Relaxed structures from a DFT study of CH2C(CH2)NCHC adsorbed on Ni-terminated δ-Ni2Si(100) (axes b < a < c)

They can include metastable forms and reference structures, such as a clean host or a free molecule. Learned potentials proposed many of the starting structures, and made any amorphous part.

A slab (C5H5NNi48Si24), relaxed in rev-vdW-DF2 with the first 32 atoms held:
83
Lattice="10.2355 0 0 -0.551 10.2207 0 0 0 22.5" pbc="T T F"
Ni 0.311 1.679 6
Ni 7.85 4.234 6
Ni 5.154 6.789 6
Ni 2.457 9.344 6
Ni 4.737 0.949 6.646
Ni 2.041 3.504 6.646
Ni 9.58 6.059 6.646
Ni 6.883 8.614 6.646
Si 9.008 0.055 6.872
Si 6.311 2.61 6.872
Si 3.615 5.165 6.872
Si 0.918 7.72 6.872
Si 2.542 1.332 7.232
Si -0.155 3.887 7.232
Si 7.384 6.443 7.232
Si 4.687 8.998 7.232
Ni 8.507 2.226 7.459
Ni 5.81 4.782 7.459
Ni 3.114 7.337 7.459
Ni 0.417 9.892 7.459
Ni 6.777 0.401 8.104
Ni 4.081 2.956 8.104
Ni 1.384 5.511 8.104
Ni 8.923 8.067 8.104
Ni 0.762 2.154 8.508
Ni 8.3 4.709 8.508
Ni 5.604 7.264 8.508
Ni 2.907 9.819 8.508
Ni 9.268 0.329 9.154
Ni 6.571 2.884 9.154
Ni 3.874 5.439 9.154
Ni 1.178 7.994 9.154
Si 7.135 8.873 9.214
Si 4.989 1.225 9.322
Si 2.309 3.79 9.419
Si 9.839 6.33 9.359
Si 8.735 2.488 9.788
Si 6.012 5.017 9.78
Si 3.354 7.542 9.792
Si 0.659 10.141 9.775
Ni 2.769 1.578 9.94
Ni 0.082 4.143 9.946
Ni 7.614 6.68 9.912
Ni 4.926 9.244 9.882
Ni 4.506 3.338 10.518
Ni 7.178 0.865 10.554
Ni 1.756 5.982 10.553
Ni 9.371 8.492 10.551
Ni 0.381 1.777 11.042
Ni 7.829 4.291 11.087
Ni 5.241 6.846 11.079
Ni 2.517 9.297 11.062
Ni 6.939 8.635 11.404
Ni 4.747 0.902 11.549
Ni 9.483 6.08 11.616
Ni 2.056 3.522 11.667
Si 9.002 0.064 12.024
Si 0.897 7.685 12.148
Ni 8.492 2.219 12.233
Si 6.272 2.504 12.2
Ni 5.662 4.738 12.183
Si 4.688 9.011 12.171
Ni 0.434 9.907 12.188
Si 2.571 1.287 12.252
Si 10.021 3.914 12.255
Si 7.341 6.471 12.303
Ni 3.164 7.214 12.299
Ni 4.104 2.817 12.929
Ni 1.247 5.534 12.937
Ni 8.938 8.205 12.938
Ni 6.838 0.203 12.977
Si 3.355 4.9 13.002
C 4.702 6.206 13.05
N 6.708 7.046 13.992
C 5.381 6.899 14.098
C 7.436 8.159 14.537
C 6.737 9.45 14.693
C 8.77 7.915 14.926
H 4.859 7.332 14.959
H 9.088 6.884 15.098
H 5.749 9.343 15.165
H 7.351 10.167 15.256
H 9.294 8.69 15.487

A slab (C5H5NNi48Si24), relaxed in rev-vdW-DF2 with the first 32 atoms held:
83
Lattice="10.2355 0 0 -0.551 10.2207 0 0 0 22.5" pbc="T T F"
Ni 0.311 1.679 6
Ni 7.85 4.234 6
Ni 5.154 6.789 6
Ni 2.457 9.344 6
Ni 4.737 0.949 6.646
Ni 2.041 3.504 6.646
Ni 9.58 6.059 6.646
Ni 6.883 8.614 6.646
Si 9.008 0.055 6.872
Si 6.311 2.61 6.872
Si 3.615 5.165 6.872
Si 0.918 7.72 6.872
Si 2.542 1.332 7.232
Si -0.155 3.887 7.232
Si 7.384 6.443 7.232
Si 4.687 8.998 7.232
Ni 8.507 2.226 7.459
Ni 5.81 4.782 7.459
Ni 3.114 7.337 7.459
Ni 0.417 9.892 7.459
Ni 6.777 0.401 8.104
Ni 4.081 2.956 8.104
Ni 1.384 5.511 8.104
Ni 8.923 8.067 8.104
Ni 0.762 2.154 8.508
Ni 8.3 4.709 8.508
Ni 5.604 7.264 8.508
Ni 2.907 9.819 8.508
Ni 9.268 0.329 9.154
Ni 6.571 2.884 9.154
Ni 3.874 5.439 9.154
Ni 1.178 7.994 9.154
Si 9.813 6.321 9.249
Si 5.002 1.223 9.349
Si 2.309 3.758 9.343
Si 7.119 8.89 9.351
Si 3.352 7.612 9.726
Si 8.749 2.459 9.796
Si 6.027 5.034 9.8
Si 0.659 10.156 9.771
Ni 0.098 4.143 9.895
Ni 7.594 6.68 9.93
Ni 2.8 1.572 9.983
Ni 4.92 9.25 9.954
Ni 7.211 0.831 10.533
Ni 4.503 3.409 10.531
Ni 9.238 8.55 10.517
Ni 1.927 5.928 10.598
Ni 0.424 1.767 11.027
Ni 7.873 4.222 11.06
Ni 5.015 6.85 11.113
Ni 2.533 9.379 11.157
Ni 9.533 5.974 11.45
Ni 4.796 0.997 11.583
Ni 2.03 3.588 11.613
Ni 6.866 8.524 11.599
Si 0.837 7.641 11.654
Ni 8.537 2.134 12.22
Si -0.176 3.847 12.235
Ni 5.808 4.79 12.215
Ni 0.305 9.795 12.161
Si 2.616 1.529 12.319
Si 6.325 2.571 12.329
Si 3.569 5.184 12.26
Si 7.391 6.4 12.275
Si 4.706 8.977 12.277
Si 8.345 10.115 12.304
Ni 2.994 7.366 12.578
Ni 6.756 0.354 12.91
Ni 4.151 3.058 12.909
Ni 9.032 7.881 12.943
Ni 1.24 5.549 12.975
C 2.035 10.066 12.984
N 1.978 7.95 14.141
C 1.687 9.286 14.084
C 1.006 7.072 14.644
C -0.393 7.51 14.762
C 1.406 5.741 14.962
H 1.23 9.748 14.97
H 2.458 5.574 15.204
H 9.714 8.514 15.192
H 9.224 6.774 15.288
H 0.688 5.118 15.498

A slab (C5H5NNi48Si24), relaxed in rev-vdW-DF2 with the first 32 atoms held:
83
Lattice="10.2355 0 0 -0.551 10.2207 0 0 0 22.5" pbc="T T F"
Ni 0.311 1.679 6
Ni 7.85 4.234 6
Ni 5.154 6.789 6
Ni 2.457 9.344 6
Ni 4.737 0.949 6.646
Ni 2.041 3.504 6.646
Ni 9.58 6.059 6.646
Ni 6.883 8.614 6.646
Si 9.008 0.055 6.872
Si 6.311 2.61 6.872
Si 3.615 5.165 6.872
Si 0.918 7.72 6.872
Si 2.542 1.332 7.232
Si -0.155 3.887 7.232
Si 7.384 6.443 7.232
Si 4.687 8.998 7.232
Ni 8.507 2.226 7.459
Ni 5.81 4.782 7.459
Ni 3.114 7.337 7.459
Ni 0.417 9.892 7.459
Ni 6.777 0.401 8.104
Ni 4.081 2.956 8.104
Ni 1.384 5.511 8.104
Ni 8.923 8.067 8.104
Ni 0.762 2.154 8.508
Ni 8.3 4.709 8.508
Ni 5.604 7.264 8.508
Ni 2.907 9.819 8.508
Ni 9.268 0.329 9.154
Ni 6.571 2.884 9.154
Ni 3.874 5.439 9.154
Ni 1.178 7.994 9.154
Si 4.99 1.23 9.318
Si 9.847 6.326 9.319
Si 7.131 8.876 9.283
Si 2.307 3.785 9.359
Si 8.75 2.469 9.78
Si 6.041 5.018 9.789
Si 3.337 7.58 9.789
Si 0.646 10.148 9.78
Ni 2.781 1.593 9.927
Ni 0.093 4.141 9.927
Ni 7.626 6.676 9.896
Ni 4.908 9.252 9.896
Ni 4.508 3.409 10.543
Ni 1.813 5.963 10.543
Ni 7.189 0.853 10.559
Ni 9.352 8.502 10.559
Ni 0.426 1.799 11.095
Ni 7.903 4.262 11.053
Ni 5.144 6.779 11.06
Ni 2.482 9.399 11.053
Ni 4.775 0.938 11.549
Ni 9.567 6.096 11.549
Ni 6.772 8.498 11.483
Ni 2.077 3.542 11.603
Si 8.26 10.068 11.962
Si 2.627 1.342 12.246
Ni 8.542 2.226 12.232
Si -0.15 3.973 12.246
Si 7.384 6.396 12.225
Si 4.64 8.995 12.225
Ni 0.414 9.927 12.233
Si 6.285 2.524 12.264
Ni 5.804 4.737 12.251
Si 3.577 5.125 12.343
Ni 3.069 7.328 12.251
Si 0.833 7.69 12.266
C 9.944 1.043 12.864
Ni 4.102 2.933 12.918
Ni 1.359 5.531 12.918
Ni 6.765 0.302 12.991
Ni 8.822 8.05 12.991
C 10.133 1.242 14.298
H 0.619 2 14.635
C 8.473 8.444 14.941
C 6.625 10.203 14.942
C 8.018 9.817 14.99
N 9.496 0.57 15.194
H 7.723 7.712 15.262
H 5.931 9.419 15.267
H 6.972 0.958 15.397
H 9.456 8.288 15.399

A slab (C5H5NNi48Si24), relaxed in rev-vdW-DF2 with the first 32 atoms held:
83
Lattice="10.2355 0 0 -0.551 10.2207 0 0 0 22.5" pbc="T T F"
Ni 0.311 1.679 6
Ni 7.85 4.234 6
Ni 5.154 6.789 6
Ni 2.457 9.344 6
Ni 4.737 0.949 6.646
Ni 2.041 3.504 6.646
Ni 9.58 6.059 6.646
Ni 6.883 8.614 6.646
Si 9.008 0.055 6.872
Si 6.311 2.61 6.872
Si 3.615 5.165 6.872
Si 0.918 7.72 6.872
Si 2.542 1.332 7.232
Si -0.155 3.887 7.232
Si 7.384 6.443 7.232
Si 4.687 8.998 7.232
Ni 8.507 2.226 7.459
Ni 5.81 4.782 7.459
Ni 3.114 7.337 7.459
Ni 0.417 9.892 7.459
Ni 6.777 0.401 8.104
Ni 4.081 2.956 8.104
Ni 1.384 5.511 8.104
Ni 8.923 8.067 8.104
Ni 0.762 2.154 8.508
Ni 8.3 4.709 8.508
Ni 5.604 7.264 8.508
Ni 2.907 9.819 8.508
Ni 9.268 0.329 9.154
Ni 6.571 2.884 9.154
Ni 3.874 5.439 9.154
Ni 1.178 7.994 9.154
Si 4.988 1.229 9.346
Si 7.137 8.871 9.34
Si 2.302 3.779 9.365
Si 9.832 6.324 9.364
Si 0.667 10.16 9.726
Si 8.747 2.488 9.755
Si 6.042 5.024 9.778
Si 3.341 7.599 9.797
Ni 0.082 4.139 9.939
Ni 4.933 9.262 9.932
Ni 2.781 1.58 9.95
Ni 7.615 6.704 9.999
Ni 4.474 3.39 10.52
Ni 1.808 5.952 10.524
Ni 7.18 0.93 10.601
Ni 9.453 8.502 10.551
Ni 0.354 1.709 11.001
Ni 5.19 6.829 11.011
Ni 7.88 4.192 11.066
Ni 2.357 9.402 11.104
Ni 4.729 0.907 11.588
Ni 2.01 3.482 11.601
Ni 9.5 6.045 11.607
Ni 6.816 8.637 11.638
Si 9.041 0.062 11.707
Si 6.266 2.528 12.217
Ni 5.74 4.717 12.173
Ni 3.104 7.304 12.21
Si 0.898 7.702 12.163
Si 2.532 1.328 12.29
Si -0.179 3.89 12.267
Si 3.532 5.094 12.319
Si 7.291 6.333 12.338
Si 4.617 8.996 12.258
Ni 8.546 2.183 12.489
Ni 0.342 9.971 12.615
Ni 4.064 2.913 12.892
Ni 1.331 5.514 12.877
Ni 9.015 8.137 12.912
Ni 6.763 0.356 13.018
C 7.197 7.78 13.431
N 7.415 9.978 14.44
C 8.871 1.986 14.496
C 7.636 8.576 14.475
C 0.188 0.006 14.565
C 9.064 0.555 14.567
H 9.738 2.569 14.822
H 7.928 2.345 14.923
H 0.934 0.712 14.952
H -0.266 9.249 15.053
H 7.978 8.156 15.431

A slab (C5H5NNi48Si24), relaxed in rev-vdW-DF2 with the first 32 atoms held:
83
Lattice="10.2355 0 0 -0.551 10.2207 0 0 0 22.5" pbc="T T F"
Ni 0.311 1.679 6
Ni 7.85 4.234 6
Ni 5.154 6.789 6
Ni 2.457 9.344 6
Ni 4.737 0.949 6.646
Ni 2.041 3.504 6.646
Ni 9.58 6.059 6.646
Ni 6.883 8.614 6.646
Si 9.008 0.055 6.872
Si 6.311 2.61 6.872
Si 3.615 5.165 6.872
Si 0.918 7.72 6.872
Si 2.542 1.332 7.232
Si -0.155 3.887 7.232
Si 7.384 6.443 7.232
Si 4.687 8.998 7.232
Ni 8.507 2.226 7.459
Ni 5.81 4.782 7.459
Ni 3.114 7.337 7.459
Ni 0.417 9.892 7.459
Ni 6.777 0.401 8.104
Ni 4.081 2.956 8.104
Ni 1.384 5.511 8.104
Ni 8.923 8.067 8.104
Ni 0.762 2.154 8.508
Ni 8.3 4.709 8.508
Ni 5.604 7.264 8.508
Ni 2.907 9.819 8.508
Ni 9.268 0.329 9.154
Ni 6.571 2.884 9.154
Ni 3.874 5.439 9.154
Ni 1.178 7.994 9.154
Si 9.811 6.33 9.223
Si 5.007 1.208 9.349
Si 2.298 3.754 9.303
Si 7.134 8.893 9.392
Si 6.064 5.043 9.74
Si 8.733 2.465 9.801
Si 3.368 7.597 9.756
Si 0.653 10.157 9.778
Ni 2.805 1.589 9.936
Ni 0.084 4.14 9.862
Ni 7.604 6.699 9.942
Ni 4.934 9.246 9.97
Ni 7.21 0.82 10.541
Ni 4.59 3.419 10.582
Ni 1.81 5.963 10.562
Ni 9.272 8.578 10.554
Ni 0.398 1.772 11.025
Ni 2.533 9.366 11.036
Ni 7.759 4.228 11.126
Ni 5.16 6.793 11.061
Ni 9.529 6.02 11.408
Ni 2.05 3.534 11.548
Ni 4.735 0.965 11.595
Ni 6.896 8.522 11.667
Si 3.633 5.183 11.815
Si 0.881 7.748 11.75
Si 9.993 3.84 12.148
Ni 8.52 2.109 12.228
Si 6.298 2.556 12.24
Ni 0.423 9.942 12.209
Si 2.582 1.378 12.284
Si 7.449 6.399 12.304
Si 4.655 8.969 12.292
Si 8.398 10.095 12.385
Ni 2.995 7.339 12.483
Ni 5.826 4.802 12.641
Ni 6.744 0.35 12.898
Ni 1.107 5.482 12.914
Ni 4.121 2.991 13.012
Ni 9.23 7.924 13.021
C 4.206 4.818 13.657
N 2.492 6.454 14.212
C 3.358 5.437 14.578
C 0.312 7.673 14.631
C 1.139 6.45 14.661
H 0.908 8.584 14.756
C 0.56 5.161 14.862
H 9.737 5.117 15.127
H 1.168 4.311 15.179
H 9.734 7.619 15.371
H 3.286 5.082 15.615
